Relaxed surfaces of AlGeCaLaO6 (R3)

Miller indices refer to the conventional cell with roughly a = 5.3 Å, c = 12.9 Å. A slab's termination, or an adsorbate's site, needn't be the most stable one. Unless it was free, the lattice is the bulk crystal's, which may come from another functional.

A (01-15) slab (5 Al, 5 Ca, 5 Ge, 5 La and 30 O atoms), relaxed in r2SCAN with the first 17 atoms held:
50
Lattice="5.3373 0 0 2.6687 8.8383 0 0 0 26.886" pbc="T T F"
O 3.882 0.943 11.331
Al 2.669 2.34 11.789
O 1.432 3.703 12.269
O 4.112 3.391 12.445
O 2.922 7.966 12.351
Ca 5.337 7.963 12.358
Ge 5.337 4.747 12.926
O 6.539 6.135 13.381
O 2.462 1.524 13.494
La 5.337 1.529 13.49
O 3.882 5.752 13.596
Al 2.669 7.15 14.055
O 6.77 8.512 14.535
Ca 2.669 3.934 14.623
O 5.591 3.937 14.617
O 4.112 8.2 14.71
Ge 2.669 0.718 15.191
O 2.548 2.728 7.473
O 5.59 7.474 7.901
Ca 2.543 7.32 8.057
Ge 2.613 4.047 8.539
O 3.749 5.399 8.651
La 2.678 0.728 8.865
O 5.151 0.667 8.921
O 6.46 4.895 8.983
Al 5.303 6.384 9.369
O 4.059 7.669 10.026
O 2.977 3.193 10.1
O 6.771 7.361 10.22
Ca 5.327 3.185 10.281
Ge 2.665 8.786 10.644
O 1.228 1.338 11.063
O 5.105 5.479 11.158
La 2.67 5.619 11.298
O 3.889 2.095 15.585
O 2.445 6.292 15.682
O 1.241 1.729 15.849
La 5.312 6.255 15.757
Al 5.331 3.062 16.499
O 4.041 4.473 16.874
O 5.592 8.731 16.868
Ca 2.661 8.807 16.859
O 1.495 4.161 17.081
Ge 2.627 5.598 17.35
O 3.872 6.896 17.848
O 5.06 2.034 17.969
O 6.645 6.616 18.099
La 2.769 2.086 18.192
Al 5.328 7.739 18.42
O 2.534 0.264 19.422

A (02-21) slab (5 Al, 5 Ca, 5 Ge, 5 La and 30 O atoms), relaxed in r2SCAN with the first 17 atoms held:
50
Lattice="5.3373 0 0 -2.6687 8.7999 0 0 0 26.7985" pbc="T T F"
Al 2.669 3.994 11.583
O 1.202 2.829 11.938
O 0.254 7.192 12.145
Ca 2.669 7.195 12.152
O 3.882 2.752 12.371
Ge 0 1.596 12.721
O 1.432 0.426 13.111
La 0 4.793 13.29
O 2.462 4.793 13.296
O 4.112 0.363 13.463
Al 0 7.989 13.858
O -1.467 6.824 14.214
O 0.254 2.388 14.421
Ca 2.669 2.391 14.428
O 1.213 6.748 14.646
Ge 2.669 5.591 14.997
O -1.236 4.421 15.386
O 2.49 3.553 7.315
Ge 2.724 2.22 8.347
O 4.15 1.238 8.517
La 2.746 5.49 8.738
O -0.224 5.39 8.794
O 1.336 1.296 8.935
Al 5.305 0.094 9.412
O 1.374 7.552 9.609
O 2.962 3.197 9.893
Ca 0.014 3.272 9.938
O -1.399 7.621 9.944
Ge 0.029 6.393 10.321
O 1.438 5.183 10.795
La 2.657 0.726 11.089
O -0.219 0.787 11.052
O -1.267 5.222 11.174
La -0.005 0.03 15.586
O -0.236 8.727 15.619
O 1.441 4.418 15.754
Al 0.005 3.212 16.177
O 3.97 1.888 16.477
Ca 0.019 6.327 16.671
O 2.981 6.444 16.653
O 1.263 1.959 16.809
Ge 2.62 0.786 17.398
O 1.264 8.26 17.739
O -0.191 3.944 17.866
La 2.688 4.042 17.993
O -1.449 8.525 18.134
Al 2.656 7.273 18.241
Ca -0.112 1.703 18.698
O 2.913 1.811 18.892
O 2.455 5.901 19.212
